Relaxed crystal structures

ThHfO4 (I41/a), relaxed in HSE06:
{"group": "I4_1/a", "origin": 2, "cell": {"a": 5.372, "c": 11.12}, "sites": [["Th", "4a", 0, 0.25, 0.125], ["Hf", "4b", 0, 0.25, 0.625], ["O", "16f", 0.1972, 0.0031, 0.7215]]}

BiTaO4 (I41/a), relaxed in HSE06:
{"group": "I4_1/a", "origin": 2, "cell": {"a": 5.319, "c": 11.323}, "sites": [["Bi", "4a", 0, 0.25, 0.125], ["Ta", "4b", 0, 0.25, 0.625], ["O", "16f", 0.171, 0.0068, 0.7132]]}

HgWO4 (I41/a), relaxed in HSE06:
{"group": "I4_1/a", "origin": 2, "cell": {"a": 5.286, "c": 11.309}, "sites": [["Hg", "4a", 0, 0.25, 0.125], ["W", "4b", 0, 0.25, 0.625], ["O", "16f", 0.1492, 0.0118, 0.7122]]}

LuTaO4 (I41/a), relaxed in HSE06:
{"group": "I4_1/a", "origin": 2, "cell": {"a": 5.142, "c": 10.817}, "sites": [["Lu", "4a", 0, 0.25, 0.125], ["Ta", "4b", 0, 0.25, 0.625], ["O", "16f", 0.1837, 0, 0.7161]]}

TlTaO4 (I41/a), relaxed in HSE06:
{"group": "I4_1/a", "origin": 2, "cell": {"a": 5.13, "c": 11.107}, "sites": [["Tl", "4a", 0, 0.25, 0.125], ["Ta", "4b", 0, 0.25, 0.625], ["O", "16f", 0.2029, 0.0084, 0.7118]]}

PbThO4 (I41/a), relaxed in HSE06:
{"group": "I4_1/a", "origin": 2, "cell": {"a": 5.474, "c": 11.496}, "sites": [["Th", "4a", 0, 0.25, 0.125], ["Pb", "4b", 0, 0.25, 0.625], ["O", "16f", 0.1885, -0.0153, 0.7166]]}
